Relaxed structures from a DFT study of these cases:
- a 2-atom Rh cluster on bare RuAl(110)
- a single Rh adatom on bare RuAl(110)
- a 3-atom Rh cluster on bare RuAl(110)
- a 4-atom Rh cluster on bare RuAl(110)
- a 5-atom Rh cluster on bare RuAl(110)
- a 6-atom Rh cluster on bare RuAl(110)

They can include metastable forms and reference structures, such as a clean host or a free molecule. Learned potentials proposed many of the starting structures, and made any amorphous part.

A slab (Al32Rh5Ru32), relaxed in PBEsol with the first 32 atoms held:
69
Lattice="11.9071 0 0 -5.9535 8.4196 0 0 0 24.8" pbc="T T F"
Al 1.488 0 2
Al 4.465 0 2
Al 7.442 0 2
Al 10.419 0 2
Ru 0 2.105 2
Ru 2.977 2.105 2
Ru 5.954 2.105 2
Ru 8.93 2.105 2
Al -1.488 4.21 2
Al 1.488 4.21 2
Al 4.465 4.21 2
Al 7.442 4.21 2
Ru -2.977 6.315 2
Ru 0 6.315 2
Ru 2.977 6.315 2
Ru 5.954 6.315 2
Ru 0 0 4.105
Ru 2.977 0 4.105
Ru 5.954 0 4.105
Ru 8.93 0 4.105
Al -1.488 2.105 4.105
Al 1.488 2.105 4.105
Al 4.465 2.105 4.105
Al 7.442 2.105 4.105
Ru -2.977 4.21 4.105
Ru 0 4.21 4.105
Ru 2.977 4.21 4.105
Ru 5.954 4.21 4.105
Al -4.465 6.315 4.105
Al -1.488 6.315 4.105
Al 1.488 6.315 4.105
Al 4.465 6.315 4.105
Al 1.532 0.004 6.16
Al 4.48 0.007 6.198
Al 7.427 0.007 6.197
Al 10.375 0.004 6.16
Ru 0 2.083 6.222
Ru 2.977 2.105 6.222
Ru 5.954 2.127 6.222
Ru 8.93 2.105 6.222
Al -1.474 4.203 6.197
Al 1.474 4.203 6.198
Al 4.422 4.206 6.16
Al 7.485 4.206 6.16
Ru -2.947 6.315 6.188
Ru 0 6.315 6.199
Ru 2.947 6.315 6.188
Ru 5.954 6.315 6.155
Al -4.466 6.315 8.128
Al 4.465 6.315 8.128
Ru 0.001 0.124 8.216
Ru 5.953 4.087 8.216
Ru -0.001 4.244 8.291
Al -1.51 6.317 8.339
Al 1.51 6.313 8.339
Ru 0.001 8.386 8.291
Ru 2.951 0.015 8.365
Ru 8.953 0.014 8.364
Al 4.453 2.042 8.356
Al 7.455 2.045 8.355
Al -1.502 2.166 8.356
Al 1.501 2.167 8.356
Ru 3.002 4.195 8.365
Ru 8.907 4.196 8.364
Rh 4.672 5.027 10.147
Rh 7.238 5.026 10.145
Rh -4.672 7.603 10.147
Rh 4.669 7.604 10.144
Rh 5.955 6.315 11.954

A slab (Al32Rh5Ru32), relaxed in PBEsol with the first 32 atoms held:
69
Lattice="11.9071 0 0 -5.9535 8.4196 0 0 0 24.8" pbc="T T F"
Al 1.488 0 2
Al 4.465 0 2
Al 7.442 0 2
Al 10.419 0 2
Ru 0 2.105 2
Ru 2.977 2.105 2
Ru 5.954 2.105 2
Ru 8.93 2.105 2
Al -1.488 4.21 2
Al 1.488 4.21 2
Al 4.465 4.21 2
Al 7.442 4.21 2
Ru -2.977 6.315 2
Ru 0 6.315 2
Ru 2.977 6.315 2
Ru 5.954 6.315 2
Ru 0 0 4.105
Ru 2.977 0 4.105
Ru 5.954 0 4.105
Ru 8.93 0 4.105
Al -1.488 2.105 4.105
Al 1.488 2.105 4.105
Al 4.465 2.105 4.105
Al 7.442 2.105 4.105
Ru -2.977 4.21 4.105
Ru 0 4.21 4.105
Ru 2.977 4.21 4.105
Ru 5.954 4.21 4.105
Al -4.465 6.315 4.105
Al -1.488 6.315 4.105
Al 1.488 6.315 4.105
Al 4.465 6.315 4.105
Al 4.519 0 6.117
Al 7.387 0 6.107
Al 1.535 0 6.157
Al 10.374 0 6.158
Ru 0 2.061 6.24
Ru 3.005 2.101 6.211
Ru 5.954 2.126 6.178
Ru 8.902 2.098 6.212
Al -1.469 4.19 6.205
Al 1.47 4.19 6.21
Al 4.484 4.23 6.204
Al 7.423 4.23 6.211
Ru -2.948 6.319 6.211
Ru 0 6.294 6.178
Ru 2.948 6.322 6.212
Ru 5.954 6.358 6.24
Ru 0.013 0 8.282
Ru 3.193 0 8.261
Ru 5.969 0 8.262
Ru 8.685 0.001 8.259
Al 1.606 2.087 8.308
Al 10.3 2.071 8.303
Al 4.547 2.181 8.299
Al 7.365 2.213 8.301
Ru -2.965 4.214 8.278
Ru 2.989 4.207 8.277
Al -1.407 6.239 8.3
Al 1.411 6.207 8.301
Al -4.348 6.333 8.307
Al 4.347 6.349 8.303
Ru -0.013 4.08 8.404
Ru 5.94 4.34 8.404
Rh 1.707 0.003 10.129
Rh -0.004 1.95 10.133
Rh 5.952 6.47 10.134
Rh 4.241 8.416 10.109
Rh 11.895 0.001 11.902

A slab (Al32Rh5Ru32, net moment 2.8 μB), relaxed in r2SCAN+rVV10 with the first 32 atoms held:
69
Lattice="11.9071 0 0 -5.9535 8.4196 0 0 0 24.8" pbc="T T F"
Al 1.488 0 2
Al 4.465 0 2
Al 7.442 0 2
Al 10.419 0 2
Ru 0 2.105 2
Ru 2.977 2.105 2
Ru 5.954 2.105 2
Ru 8.93 2.105 2
Al -1.488 4.21 2
Al 1.488 4.21 2
Al 4.465 4.21 2
Al 7.442 4.21 2
Ru -2.977 6.315 2
Ru 0 6.315 2
Ru 2.977 6.315 2
Ru 5.954 6.315 2
Ru 0 0 4.105
Ru 2.977 0 4.105
Ru 5.954 0 4.105
Ru 8.93 0 4.105
Al -1.488 2.105 4.105
Al 1.488 2.105 4.105
Al 4.465 2.105 4.105
Al 7.442 2.105 4.105
Ru -2.977 4.21 4.105
Ru 0 4.21 4.105
Ru 2.977 4.21 4.105
Ru 5.954 4.21 4.105
Al -4.465 6.315 4.105
Al -1.488 6.315 4.105
Al 1.488 6.315 4.105
Al 4.465 6.315 4.105
Al 10.418 0.002 6.05
Al 1.47 4.22 6.128
Al 7.461 4.22 6.128
Al -1.488 8.404 6.127
Ru -0.008 2.095 6.205
Ru 2.957 2.116 6.215
Ru 5.974 2.116 6.214
Ru 8.939 2.095 6.204
Al -1.488 4.219 6.197
Al 4.465 4.226 6.215
Ru -2.987 6.312 6.216
Ru 0.01 6.312 6.216
Al -4.453 8.412 6.201
Al 1.476 8.412 6.201
Ru 2.979 6.322 6.292
Ru 5.952 6.323 6.293
Al 4.466 2.181 8.171
Ru 3.098 0.019 8.334
Ru 5.835 0.019 8.334
Al 1.363 2.011 8.294
Al 7.567 2.012 8.294
Al -1.489 2.308 8.276
Ru 0.099 4.261 8.29
Ru 8.831 4.261 8.29
Al -1.488 6.258 8.28
Ru 3.23 8.402 8.304
Ru 5.697 8.402 8.303
Ru 2.749 4.17 8.383
Ru 6.181 4.171 8.383
Al 4.465 6.086 8.396
Al -4.445 6.457 8.392
Al 1.469 6.455 8.392
Rh 1.321 0.122 10.138
Rh 7.609 0.122 10.14
Rh 3.005 2.05 10.08
Rh 5.925 2.051 10.081
Rh 4.465 4.206 10.234

A slab (Al32Rh5Ru32), relaxed in RPBE with the first 32 atoms held:
69
Lattice="11.9071 0 0 -5.9535 8.4196 0 0 0 24.8" pbc="T T F"
Al 1.488 0 2
Al 4.465 0 2
Al 7.442 0 2
Al 10.419 0 2
Ru 0 2.105 2
Ru 2.977 2.105 2
Ru 5.954 2.105 2
Ru 8.93 2.105 2
Al -1.488 4.21 2
Al 1.488 4.21 2
Al 4.465 4.21 2
Al 7.442 4.21 2
Ru -2.977 6.315 2
Ru 0 6.315 2
Ru 2.977 6.315 2
Ru 5.954 6.315 2
Ru 0 0 4.105
Ru 2.977 0 4.105
Ru 5.954 0 4.105
Ru 8.93 0 4.105
Al -1.488 2.105 4.105
Al 1.488 2.105 4.105
Al 4.465 2.105 4.105
Al 7.442 2.105 4.105
Ru -2.977 4.21 4.105
Ru 0 4.21 4.105
Ru 2.977 4.21 4.105
Ru 5.954 4.21 4.105
Al -4.465 6.315 4.105
Al -1.488 6.315 4.105
Al 1.488 6.315 4.105
Al 4.465 6.315 4.105
Al 10.418 0 6.113
Ru -0.002 2.096 6.249
Ru 8.932 2.096 6.248
Al -1.488 4.214 6.243
Al 1.48 4.218 6.186
Al 7.451 4.218 6.186
Al -1.488 8.407 6.188
Ru 2.961 2.112 6.262
Ru 5.97 2.112 6.262
Al 4.465 4.223 6.272
Ru -2.988 6.314 6.265
Ru 0.011 6.314 6.265
Ru 2.977 6.321 6.332
Ru 5.953 6.321 6.332
Al -4.453 8.414 6.257
Al 1.477 8.414 6.258
Al 4.466 2.177 8.287
Ru 3.079 0.009 8.444
Ru 5.853 0.009 8.445
Al 1.375 2.009 8.41
Al 7.555 2.01 8.41
Al -1.489 2.276 8.375
Ru 0.091 4.252 8.373
Ru 8.84 4.253 8.373
Al -1.488 6.26 8.384
Ru 3.195 8.402 8.4
Ru 5.734 8.402 8.4
Ru 2.782 4.178 8.491
Ru 6.149 4.178 8.491
Al 4.465 6.116 8.497
Al -4.455 6.437 8.505
Al 1.478 6.436 8.505
Rh 1.335 0.073 10.322
Rh 7.595 0.074 10.323
Rh 3.006 2.065 10.258
Rh 5.924 2.066 10.259
Rh 4.465 4.274 10.425

A slab (Al32Rh5Ru32, net moment 7.1 μB), relaxed in r2SCAN+rVV10 with the first 32 atoms held:
69
Lattice="11.9071 0 0 -5.9535 8.4196 0 0 0 24.8" pbc="T T F"
Al 1.488 0 2
Al 4.465 0 2
Al 7.442 0 2
Al 10.419 0 2
Ru 0 2.105 2
Ru 2.977 2.105 2
Ru 5.954 2.105 2
Ru 8.93 2.105 2
Al -1.488 4.21 2
Al 1.488 4.21 2
Al 4.465 4.21 2
Al 7.442 4.21 2
Ru -2.977 6.315 2
Ru 0 6.315 2
Ru 2.977 6.315 2
Ru 5.954 6.315 2
Ru 0 0 4.105
Ru 2.977 0 4.105
Ru 5.954 0 4.105
Ru 8.93 0 4.105
Al -1.488 2.105 4.105
Al 1.488 2.105 4.105
Al 4.465 2.105 4.105
Al 7.442 2.105 4.105
Ru -2.977 4.21 4.105
Ru 0 4.21 4.105
Ru 2.977 4.21 4.105
Ru 5.954 4.21 4.105
Al -4.465 6.315 4.105
Al -1.488 6.315 4.105
Al 1.488 6.315 4.105
Al 4.465 6.315 4.105
Al 1.522 0.005 6.167
Al 4.481 0.001 6.194
Al 7.427 0.001 6.194
Al 10.385 0.005 6.167
Ru 0 2.092 6.213
Ru 2.977 2.105 6.218
Ru 5.954 2.118 6.213
Ru 8.93 2.105 6.219
Al -1.473 4.209 6.194
Al 1.473 4.209 6.194
Al 4.431 4.205 6.167
Al 7.476 4.205 6.167
Ru -2.956 6.315 6.201
Ru 0 6.315 6.198
Ru 2.956 6.315 6.201
Ru 5.954 6.315 6.186
Al -4.459 6.315 8.17
Al 4.459 6.315 8.17
Ru 0 0.107 8.255
Al 4.455 2.055 8.321
Al 7.453 2.055 8.321
Al -1.499 2.155 8.321
Al 1.499 2.155 8.321
Ru 5.954 4.103 8.255
Ru 0 4.233 8.311
Al -1.494 6.315 8.307
Al 1.494 6.315 8.307
Ru 0 8.396 8.311
Ru 2.963 0.011 8.368
Ru 8.944 0.011 8.368
Ru 2.99 4.199 8.368
Ru 8.917 4.199 8.368
Rh 4.655 4.995 10.202
Rh 7.252 4.995 10.201
Rh -4.655 7.634 10.202
Rh 4.655 7.634 10.202
Rh 5.954 6.314 11.975

A slab (Al32Rh5Ru32, net moment 2.6 μB), relaxed in RPBE with the first 32 atoms held:
69
Lattice="11.9071 0 0 -5.9535 8.4196 0 0 0 24.8" pbc="T T F"
Al 1.488 0 2
Al 4.465 0 2
Al 7.442 0 2
Al 10.419 0 2
Ru 0 2.105 2
Ru 2.977 2.105 2
Ru 5.954 2.105 2
Ru 8.93 2.105 2
Al -1.488 4.21 2
Al 1.488 4.21 2
Al 4.465 4.21 2
Al 7.442 4.21 2
Ru -2.977 6.315 2
Ru 0 6.315 2
Ru 2.977 6.315 2
Ru 5.954 6.315 2
Ru 0 0 4.105
Ru 2.977 0 4.105
Ru 5.954 0 4.105
Ru 8.93 0 4.105
Al -1.488 2.105 4.105
Al 1.488 2.105 4.105
Al 4.465 2.105 4.105
Al 7.442 2.105 4.105
Ru -2.977 4.21 4.105
Ru 0 4.21 4.105
Ru 2.977 4.21 4.105
Ru 5.954 4.21 4.105
Al -4.465 6.315 4.105
Al -1.488 6.315 4.105
Al 1.488 6.315 4.105
Al 4.465 6.315 4.105
Al 1.519 0.003 6.224
Al 4.48 0.005 6.247
Al 7.428 0.005 6.247
Al 10.388 0.003 6.224
Al -1.474 4.205 6.247
Al 1.474 4.205 6.247
Al 4.434 4.207 6.224
Al 7.473 4.207 6.224
Ru 0 6.315 6.25
Ru 5.954 6.315 6.228
Ru 0 2.087 6.26
Ru 2.977 2.105 6.269
Ru 5.954 2.123 6.259
Ru 8.93 2.105 6.269
Ru -2.956 6.315 6.25
Ru 2.956 6.315 6.25
Al -4.462 6.315 8.277
Al 4.462 6.315 8.277
Ru 0 0.096 8.358
Al -1.492 2.148 8.436
Al 1.492 2.148 8.436
Al 4.461 2.062 8.436
Al 7.446 2.062 8.436
Ru 5.954 4.115 8.358
Ru 0 4.237 8.401
Al -1.501 6.315 8.433
Al 1.502 6.315 8.433
Ru 0 8.393 8.401
Ru 2.969 0.017 8.471
Ru 8.938 0.017 8.471
Ru 2.984 4.194 8.471
Ru 8.923 4.194 8.471
Rh 4.65 5.005 10.359
Rh 7.257 5.004 10.358
Rh -4.65 7.625 10.358
Rh 4.65 7.625 10.358
Rh 5.954 6.315 12.215

A slab (Al32Rh6Ru32), relaxed in PBEsol with the first 32 atoms held:
70
Lattice="11.9071 0 0 -5.9535 8.4196 0 0 0 24.8" pbc="T T F"
Al 1.488 0 2
Al 4.465 0 2
Al 7.442 0 2
Al 10.419 0 2
Ru 0 2.105 2
Ru 2.977 2.105 2
Ru 5.954 2.105 2
Ru 8.93 2.105 2
Al -1.488 4.21 2
Al 1.488 4.21 2
Al 4.465 4.21 2
Al 7.442 4.21 2
Ru -2.977 6.315 2
Ru 0 6.315 2
Ru 2.977 6.315 2
Ru 5.954 6.315 2
Ru 0 0 4.105
Ru 2.977 0 4.105
Ru 5.954 0 4.105
Ru 8.93 0 4.105
Al -1.488 2.105 4.105
Al 1.488 2.105 4.105
Al 4.465 2.105 4.105
Al 7.442 2.105 4.105
Ru -2.977 4.21 4.105
Ru 0 4.21 4.105
Ru 2.977 4.21 4.105
Ru 5.954 4.21 4.105
Al -4.465 6.315 4.105
Al -1.488 6.315 4.105
Al 1.488 6.315 4.105
Al 4.465 6.315 4.105
Al -1.392 4.217 6.132
Al 7.345 4.218 6.13
Al 1.504 0.014 6.169
Al 4.449 0.014 6.166
Al 7.417 0.013 6.225
Al 10.443 0.013 6.223
Ru 0.017 2.107 6.217
Ru 2.977 2.118 6.192
Ru 5.937 2.107 6.217
Al 1.505 4.218 6.172
Al 4.449 4.218 6.175
Ru -2.977 6.279 6.178
Ru 0.01 6.332 6.207
Ru 2.977 6.335 6.182
Ru 5.944 6.333 6.207
Ru 8.931 2.122 6.309
Ru 8.927 3.947 8.092
Al -1.574 6.179 8.198
Al 7.528 6.184 8.199
Ru 8.936 0.12 8.316
Al 1.531 2.091 8.288
Al 4.422 2.099 8.288
Ru 2.972 4.206 8.285
Al 1.577 6.375 8.277
Al 4.377 6.364 8.277
Ru -5.802 8.328 8.335
Ru -0.16 8.329 8.334
Ru -2.974 8.383 8.343
Al -1.215 2.038 8.427
Al 7.17 2.03 8.427
Ru 0.114 4.239 8.375
Ru 5.85 4.238 8.374
Rh 8.931 2.128 10.098
Rh -0.09 6.412 10.073
Rh 6.045 6.412 10.075
Rh -1.686 4.417 10.167
Rh 7.644 4.42 10.171
Rh -2.974 6.691 10.193

A slab (Al32Rh6Ru32), relaxed in PBEsol with the first 32 atoms held:
70
Lattice="11.9071 0 0 -5.9535 8.4196 0 0 0 24.8" pbc="T T F"
Al 1.488 0 2
Al 4.465 0 2
Al 7.442 0 2
Al 10.419 0 2
Ru 0 2.105 2
Ru 2.977 2.105 2
Ru 5.954 2.105 2
Ru 8.93 2.105 2
Al -1.488 4.21 2
Al 1.488 4.21 2
Al 4.465 4.21 2
Al 7.442 4.21 2
Ru -2.977 6.315 2
Ru 0 6.315 2
Ru 2.977 6.315 2
Ru 5.954 6.315 2
Ru 0 0 4.105
Ru 2.977 0 4.105
Ru 5.954 0 4.105
Ru 8.93 0 4.105
Al -1.488 2.105 4.105
Al 1.488 2.105 4.105
Al 4.465 2.105 4.105
Al 7.442 2.105 4.105
Ru -2.977 4.21 4.105
Ru 0 4.21 4.105
Ru 2.977 4.21 4.105
Ru 5.954 4.21 4.105
Al -4.465 6.315 4.105
Al -1.488 6.315 4.105
Al 1.488 6.315 4.105
Al 4.465 6.315 4.105
Al 1.413 4.198 6.129
Al 4.535 4.207 6.14
Al 1.464 0.001 6.184
Ru -0.035 2.098 6.184
Ru 2.98 2.111 6.163
Ru 5.976 2.099 6.186
Ru 8.96 2.094 6.166
Al -1.511 4.228 6.162
Al 7.469 4.214 6.191
Ru -2.984 6.339 6.209
Ru -0.004 6.326 6.227
Ru 5.962 6.31 6.224
Al -1.469 8.419 6.214
Al 1.487 8.414 6.228
Al 4.464 8.395 6.205
Ru 2.964 6.289 6.285
Al 1.49 2.201 8.116
Ru 2.956 4.364 8.121
Al 7.584 2.037 8.182
Al 4.436 2.206 8.162
Al 10.414 2.019 8.312
Ru -2.914 4.193 8.294
Ru -0.114 4.226 8.344
Al 7.467 6.271 8.327
Al -1.518 6.372 8.324
Ru 3.01 8.297 8.336
Ru -3.035 8.406 8.333
Ru 0.047 0.008 8.374
Ru 6.029 4.178 8.366
Al 4.628 6.307 8.441
Al 1.305 6.379 8.41
Ru 5.888 0.084 8.455
Rh 6.299 2.248 10.149
Rh 1.592 3.633 10.105
Rh 1.546 1.057 10.186
Rh 4.105 1.062 10.225
Rh 4.195 3.716 10.184
Rh 2.916 5.992 10.173

A slab (Al32Rh6Ru32, net moment 0.7 μB), relaxed in PBEsol with the first 32 atoms held:
70
Lattice="11.9071 0 0 -5.9535 8.4196 0 0 0 24.8" pbc="T T F"
Al 1.488 0 2
Al 4.465 0 2
Al 7.442 0 2
Al 10.419 0 2
Ru 0 2.105 2
Ru 2.977 2.105 2
Ru 5.954 2.105 2
Ru 8.93 2.105 2
Al -1.488 4.21 2
Al 1.488 4.21 2
Al 4.465 4.21 2
Al 7.442 4.21 2
Ru -2.977 6.315 2
Ru 0 6.315 2
Ru 2.977 6.315 2
Ru 5.954 6.315 2
Ru 0 0 4.105
Ru 2.977 0 4.105
Ru 5.954 0 4.105
Ru 8.93 0 4.105
Al -1.488 2.105 4.105
Al 1.488 2.105 4.105
Al 4.465 2.105 4.105
Al 7.442 2.105 4.105
Ru -2.977 4.21 4.105
Ru 0 4.21 4.105
Ru 2.977 4.21 4.105
Ru 5.954 4.21 4.105
Al -4.465 6.315 4.105
Al -1.488 6.315 4.105
Al 1.488 6.315 4.105
Al 4.465 6.315 4.105
Al 4.387 0.013 6.134
Al 4.387 4.197 6.134
Al 7.506 0.008 6.154
Ru 0.024 2.105 6.177
Ru 2.931 2.105 6.188
Ru 5.964 2.105 6.2
Ru 8.948 2.105 6.225
Al -1.459 4.213 6.194
Al 1.474 4.237 6.188
Al 7.506 4.202 6.154
Ru -2.969 6.303 6.23
Ru 2.985 6.327 6.23
Ru 5.95 6.271 6.244
Ru -0.004 6.359 6.245
Al -4.479 8.393 6.188
Al 4.495 8.417 6.195
Al 4.439 2.105 8.135
Ru 5.914 4.355 8.146
Ru -0.039 8.274 8.146
Al -1.367 2.105 8.265
Al 1.509 2.106 8.338
Al 7.383 2.105 8.283
Ru 0.045 4.225 8.3
Ru -5.908 8.405 8.3
Ru 8.954 0.028 8.356
Ru -2.954 4.182 8.356
Ru 2.975 4.228 8.362
Al -1.531 6.242 8.384
Al -4.404 6.311 8.407
Al 1.551 6.319 8.406
Al 4.423 6.389 8.384
Ru -2.979 8.402 8.362
Rh 7.18 0.444 10.148
Rh 4.643 0.779 10.119
Rh 4.643 3.432 10.119
Rh 7.181 3.767 10.148
Rh 9.077 2.105 10.189
Rh 6.275 2.105 11.722

A slab (Al32Rh6Ru32, net moment 0.7 μB), relaxed in PBEsol with the first 32 atoms held:
70
Lattice="11.9071 0 0 -5.9535 8.4196 0 0 0 24.8" pbc="T T F"
Al 1.488 0 2
Al 4.465 0 2
Al 7.442 0 2
Al 10.419 0 2
Ru 0 2.105 2
Ru 2.977 2.105 2
Ru 5.954 2.105 2
Ru 8.93 2.105 2
Al -1.488 4.21 2
Al 1.488 4.21 2
Al 4.465 4.21 2
Al 7.442 4.21 2
Ru -2.977 6.315 2
Ru 0 6.315 2
Ru 2.977 6.315 2
Ru 5.954 6.315 2
Ru 0 0 4.105
Ru 2.977 0 4.105
Ru 5.954 0 4.105
Ru 8.93 0 4.105
Al -1.488 2.105 4.105
Al 1.488 2.105 4.105
Al 4.465 2.105 4.105
Al 7.442 2.105 4.105
Ru -2.977 4.21 4.105
Ru 0 4.21 4.105
Ru 2.977 4.21 4.105
Ru 5.954 4.21 4.105
Al -4.465 6.315 4.105
Al -1.488 6.315 4.105
Al 1.488 6.315 4.105
Al 4.465 6.315 4.105
Ru 0.012 2.105 6.178
Ru 3.006 2.105 6.16
Ru 5.923 2.104 6.183
Ru 8.932 2.105 6.165
Al -1.453 4.223 6.187
Al 1.497 4.214 6.21
Al 4.452 4.231 6.186
Al 7.402 4.213 6.166
Ru -2.989 6.297 6.226
Ru 0.007 6.308 6.223
Ru 2.965 6.332 6.226
Ru 5.96 6.322 6.223
Al -4.456 8.415 6.209
Al -1.502 8.399 6.186
Al 1.449 8.416 6.165
Al 4.502 8.407 6.186
Al 7.432 2.104 8.126
Al 1.591 2.106 8.165
Al 10.404 2.105 8.162
Ru -3.013 4.332 8.249
Ru 2.943 8.296 8.249
Ru 3.01 0.001 8.3
Al 4.487 2.103 8.32
Ru 3.012 4.208 8.3
Al -1.457 6.316 8.347
Al 4.499 6.316 8.346
Ru -0.008 8.395 8.35
Ru -0.012 0.038 8.41
Ru -0.016 4.173 8.41
Ru 5.942 4.233 8.351
Al 1.453 6.243 8.356
Al -4.501 6.384 8.354
Rh 7.563 0.821 10.155
Rh 10.102 0.82 10.215
Rh 0.38 2.11 10.168
Rh -1.811 3.389 10.216
Rh 7.556 3.382 10.153
Rh 8.769 2.104 12.006

A slab (Al32Rh6Ru32, net moment 1.3 μB), relaxed in r2SCAN+rVV10 with the first 32 atoms held:
70
Lattice="11.9071 0 0 -5.9535 8.4196 0 0 0 24.8" pbc="T T F"
Al 1.488 0 2
Al 4.465 0 2
Al 7.442 0 2
Al 10.419 0 2
Ru 0 2.105 2
Ru 2.977 2.105 2
Ru 5.954 2.105 2
Ru 8.93 2.105 2
Al -1.488 4.21 2
Al 1.488 4.21 2
Al 4.465 4.21 2
Al 7.442 4.21 2
Ru -2.977 6.315 2
Ru 0 6.315 2
Ru 2.977 6.315 2
Ru 5.954 6.315 2
Ru 0 0 4.105
Ru 2.977 0 4.105
Ru 5.954 0 4.105
Ru 8.93 0 4.105
Al -1.488 2.105 4.105
Al 1.488 2.105 4.105
Al 4.465 2.105 4.105
Al 7.442 2.105 4.105
Ru -2.977 4.21 4.105
Ru 0 4.21 4.105
Ru 2.977 4.21 4.105
Ru 5.954 4.21 4.105
Al -4.465 6.315 4.105
Al -1.488 6.315 4.105
Al 1.488 6.315 4.105
Al 4.465 6.315 4.105
Al -1.393 4.227 6.13
Al 7.347 4.228 6.13
Al 1.5 0.017 6.173
Al 4.454 0.017 6.171
Al 7.415 0.011 6.214
Al 10.445 0.011 6.212
Ru 0.008 2.11 6.221
Ru 2.977 2.117 6.192
Ru 5.946 2.11 6.221
Al 1.508 4.215 6.175
Al 4.446 4.215 6.176
Ru -2.977 6.288 6.192
Ru 0.01 6.331 6.214
Ru 2.977 6.335 6.187
Ru 5.944 6.332 6.214
Ru 8.931 2.124 6.321
Ru 8.929 3.955 8.106
Al -1.563 6.19 8.208
Al 7.517 6.193 8.209
Ru 8.934 0.111 8.335
Al 1.524 2.088 8.268
Al 4.429 2.094 8.268
Ru 2.974 4.195 8.313
Al 4.379 6.349 8.262
Al 1.575 6.356 8.261
Al -1.224 2.039 8.423
Al 7.179 2.034 8.422
Ru 0.107 4.233 8.386
Ru 5.853 4.232 8.386
Ru -5.825 8.332 8.354
Ru -0.134 8.333 8.354
Ru -2.974 8.387 8.355
Rh 8.93 2.121 10.114
Rh -0.054 6.411 10.088
Rh 6.008 6.411 10.089
Rh -1.677 4.426 10.181
Rh 7.633 4.428 10.183
Rh -2.975 6.695 10.204

A slab (Al32Rh6Ru32), relaxed in RPBE with the first 32 atoms held:
70
Lattice="11.9071 0 0 -5.9535 8.4196 0 0 0 24.8" pbc="T T F"
Al 1.488 0 2
Al 4.465 0 2
Al 7.442 0 2
Al 10.419 0 2
Ru 0 2.105 2
Ru 2.977 2.105 2
Ru 5.954 2.105 2
Ru 8.93 2.105 2
Al -1.488 4.21 2
Al 1.488 4.21 2
Al 4.465 4.21 2
Al 7.442 4.21 2
Ru -2.977 6.315 2
Ru 0 6.315 2
Ru 2.977 6.315 2
Ru 5.954 6.315 2
Ru 0 0 4.105
Ru 2.977 0 4.105
Ru 5.954 0 4.105
Ru 8.93 0 4.105
Al -1.488 2.105 4.105
Al 1.488 2.105 4.105
Al 4.465 2.105 4.105
Al 7.442 2.105 4.105
Ru -2.977 4.21 4.105
Ru 0 4.21 4.105
Ru 2.977 4.21 4.105
Ru 5.954 4.21 4.105
Al -4.465 6.315 4.105
Al -1.488 6.315 4.105
Al 1.488 6.315 4.105
Al 4.465 6.315 4.105
Al 1.499 0.014 6.224
Al 4.455 0.014 6.223
Ru 2.977 2.116 6.241
Al -1.42 4.213 6.193
Al 1.499 4.216 6.225
Al 4.455 4.216 6.225
Al 7.374 4.213 6.194
Ru 2.977 6.328 6.228
Al 7.432 0.013 6.277
Al 10.429 0.013 6.277
Ru 0.01 2.108 6.265
Ru 5.944 2.108 6.265
Ru 8.93 2.125 6.336
Ru -2.977 6.289 6.253
Ru 0.003 6.33 6.263
Ru 5.95 6.33 6.262
Ru 8.931 4.002 8.268
Al -1.556 6.2 8.34
Al 7.51 6.2 8.34
Ru 8.93 0.082 8.445
Al 1.517 2.093 8.372
Al 4.437 2.092 8.372
Ru 2.977 4.194 8.389
Al 1.569 6.352 8.356
Al 4.385 6.352 8.356
Ru -5.826 8.344 8.442
Ru -0.127 8.344 8.441
Ru -2.976 8.398 8.449
Al -1.273 2.045 8.495
Al 7.227 2.045 8.495
Ru 0.092 4.228 8.488
Ru 5.862 4.228 8.488
Rh 8.93 2.073 10.289
Rh -0.014 6.415 10.255
Rh 5.968 6.415 10.255
Rh -1.65 4.393 10.383
Rh 7.603 4.392 10.383
Rh -2.977 6.708 10.372

A slab (Al32Rh6Ru32, net moment 6.7 μB), relaxed in r2SCAN+rVV10 with the first 32 atoms held:
70
Lattice="11.9071 0 0 -5.9535 8.4196 0 0 0 24.8" pbc="T T F"
Al 1.488 0 2
Al 4.465 0 2
Al 7.442 0 2
Al 10.419 0 2
Ru 0 2.105 2
Ru 2.977 2.105 2
Ru 5.954 2.105 2
Ru 8.93 2.105 2
Al -1.488 4.21 2
Al 1.488 4.21 2
Al 4.465 4.21 2
Al 7.442 4.21 2
Ru -2.977 6.315 2
Ru 0 6.315 2
Ru 2.977 6.315 2
Ru 5.954 6.315 2
Ru 0 0 4.105
Ru 2.977 0 4.105
Ru 5.954 0 4.105
Ru 8.93 0 4.105
Al -1.488 2.105 4.105
Al 1.488 2.105 4.105
Al 4.465 2.105 4.105
Al 7.442 2.105 4.105
Ru -2.977 4.21 4.105
Ru 0 4.21 4.105
Ru 2.977 4.21 4.105
Ru 5.954 4.21 4.105
Al -4.465 6.315 4.105
Al -1.488 6.315 4.105
Al 1.488 6.315 4.105
Al 4.465 6.315 4.105
Al 4.405 0.007 6.147
Al 4.405 4.203 6.146
Al 10.443 0.001 6.194
Ru 0.021 2.105 6.18
Ru 2.946 2.105 6.192
Ru 5.965 2.105 6.212
Ru 8.936 2.105 6.225
Al -1.464 4.209 6.194
Al 1.474 4.227 6.191
Al 7.491 4.212 6.163
Ru -2.971 6.308 6.221
Ru -0.005 6.34 6.232
Ru 2.982 6.321 6.222
Ru 5.949 6.29 6.232
Al -4.479 8.403 6.192
Al 1.537 8.418 6.163
Al -1.384 2.105 8.233
Al 4.437 2.105 8.153
Ru 5.921 4.336 8.204
Ru -0.033 8.294 8.204
Al 1.501 2.105 8.302
Al 7.397 2.105 8.292
Ru 0.036 4.219 8.323
Al -1.528 6.25 8.335
Al 4.425 6.38 8.335
Ru -5.918 8.41 8.323
Ru 8.946 0.017 8.372
Ru -2.961 4.193 8.372
Ru 2.971 4.224 8.376
Al -4.415 6.313 8.353
Al 1.539 6.317 8.353
Ru -2.982 8.406 8.376
Rh 7.194 0.456 10.21
Rh 4.65 0.802 10.176
Rh 9.117 2.105 10.185
Rh 4.65 3.408 10.176
Rh 7.193 3.754 10.209
Rh 6.292 2.105 11.82
